Relaxed surfaces of LaPt4Ga (Cmmm)

Miller indices refer to the conventional cell with roughly a = 5.5 Å, b = 9.0 Å, c = 4.3 Å. A slab's termination, or an adsorbate's site, needn't be the most stable one. Unless it was free, the lattice is the bulk crystal's, which may come from another functional.

A (010) slab (4 Ga, 4 La and 16 Pt atoms), relaxed in RPBE:
24
Lattice="7.2315 0 0 1.6933 7.0304 0 0 0 24.6846" pbc="T T F"
Ga 3.616 0 7.972
La 0 0 8.275
Pt 2.244 1.788 9.294
Pt 6.681 5.242 9.294
Pt 7.018 2.666 10.135
Pt 1.906 4.365 10.135
Pt 4.75 0.874 10.157
Pt 4.175 6.157 10.157
Pt 4.462 3.515 10.626
Pt 0 0 10.973
La 2.273 1.771 12.342
Ga 5.803 1.938 12.342
Ga 3.122 5.092 12.342
La 6.652 5.26 12.342
Pt 0 0 13.712
Pt 4.462 3.515 14.058
Pt 4.75 0.874 14.528
Pt 7.018 2.666 14.55
Pt 1.906 4.365 14.55
Pt 4.175 6.157 14.528
Pt 2.244 1.788 15.39
Pt 6.681 5.242 15.39
La 0 0 16.409
Ga 3.616 0 16.713

A (010) slab with H added as an adsorbate (4 Ga, 1 H, 4 La and 16 Pt atoms), relaxed in RPBE with the first 14 atoms held:
25
Lattice="7.2315 0 0 1.6933 7.0304 0 0 0 24.6846" pbc="T T F"
Ga 3.616 0 6.722
La 0 0 7.025
Pt 2.244 1.788 8.044
Pt 6.681 5.242 8.044
Pt 4.75 0.874 8.907
Pt 7.018 2.666 8.885
Pt 1.906 4.365 8.885
Pt 4.175 6.157 8.907
Pt 4.462 3.515 9.376
Pt 0 0 9.723
La 2.273 1.771 11.092
Ga 5.803 1.938 11.092
Ga 3.122 5.092 11.092
La 6.652 5.26 11.092
Pt 1.699 6.992 12.483
Pt 4.494 3.529 12.772
Pt 4.752 0.866 13.266
Pt 7.034 2.641 13.268
Pt 4.189 6.168 13.3
Pt 1.958 4.397 13.434
Pt 6.67 5.217 14.147
Pt 2.238 1.75 14.249
H 2.123 3.352 14.882
La 8.906 6.998 15.187
Ga 5.341 6.999 15.487

A (010) slab with H added as an adsorbate (4 Ga, 1 H, 4 La and 16 Pt atoms), relaxed in RPBE with the first 14 atoms held:
25
Lattice="7.2315 0 0 1.6933 7.0304 0 0 0 24.6846" pbc="T T F"
Ga 3.616 0 6.722
La 0 0 7.025
Pt 2.244 1.788 8.044
Pt 6.681 5.242 8.044
Pt 4.75 0.874 8.907
Pt 7.018 2.666 8.885
Pt 1.906 4.365 8.885
Pt 4.175 6.157 8.907
Pt 4.462 3.515 9.376
Pt 0 0 9.723
La 2.273 1.771 11.092
Ga 5.803 1.938 11.092
Ga 3.122 5.092 11.092
La 6.652 5.26 11.092
Pt 7.207 0.002 12.471
Pt 4.472 3.512 12.804
Pt 4.715 0.865 13.285
Pt 1.913 4.349 13.261
Pt 4.16 6.148 13.296
Pt 6.969 2.634 13.391
Pt 6.674 5.222 14.147
Pt 2.277 1.767 14.25
H 0.835 2.425 14.891
La 1.681 6.847 15.172
Ga 5.341 7 15.491

A (010) slab with H added as an adsorbate (4 Ga, 1 H, 4 La and 16 Pt atoms), relaxed in RPBE with the first 14 atoms held:
25
Lattice="7.2315 0 0 1.6933 7.0304 0 0 0 24.6846" pbc="T T F"
Ga 3.616 0 6.722
La 0 0 7.025
Pt 2.244 1.788 8.044
Pt 6.681 5.242 8.044
Pt 4.75 0.874 8.907
Pt 7.018 2.666 8.885
Pt 1.906 4.365 8.885
Pt 4.175 6.157 8.907
Pt 4.462 3.515 9.376
Pt 0 0 9.723
La 2.273 1.771 11.092
Ga 5.803 1.938 11.092
Ga 3.122 5.092 11.092
La 6.652 5.26 11.092
Pt 7.231 0.003 12.447
Pt 4.462 3.516 12.8
Pt 4.783 0.899 13.338
Pt 7.02 2.673 13.304
Pt 1.904 4.363 13.303
Pt 4.144 6.137 13.327
Pt 2.251 1.794 14.124
Pt 6.675 5.24 14.126
La 0 0 15.138
Ga 5.305 7.029 15.397
H 3.596 0.005 16.995

A (010) slab with CH3 added as an adsorbate (1 C, 4 Ga, 3 H, 4 La and 16 Pt atoms), relaxed in RPBE with the first 14 atoms held:
28
Lattice="7.2315 0 0 1.6933 7.0304 0 0 0 24.6846" pbc="T T F"
Ga 3.616 0 6.722
La 0 0 7.025
Pt 2.244 1.788 8.044
Pt 6.681 5.242 8.044
Pt 4.75 0.874 8.907
Pt 7.018 2.666 8.885
Pt 1.906 4.365 8.885
Pt 4.175 6.157 8.907
Pt 4.462 3.515 9.376
Pt 0 0 9.723
La 2.273 1.771 11.092
Ga 5.803 1.938 11.092
Ga 3.122 5.092 11.092
La 6.652 5.26 11.092
Pt 7.23 0.003 12.44
Pt 4.46 3.516 12.803
Pt 4.778 0.896 13.345
Pt 7.018 2.67 13.306
Pt 1.902 4.363 13.305
Pt 4.144 6.139 13.335
Pt 2.25 1.793 14.127
Pt 6.667 5.236 14.13
La 8.92 7.027 15.118
Ga 5.303 7.028 15.418
C 5.26 7.007 17.447
H 3.092 0.886 17.842
H 4.704 6.126 17.801
H 6.274 6.944 17.869
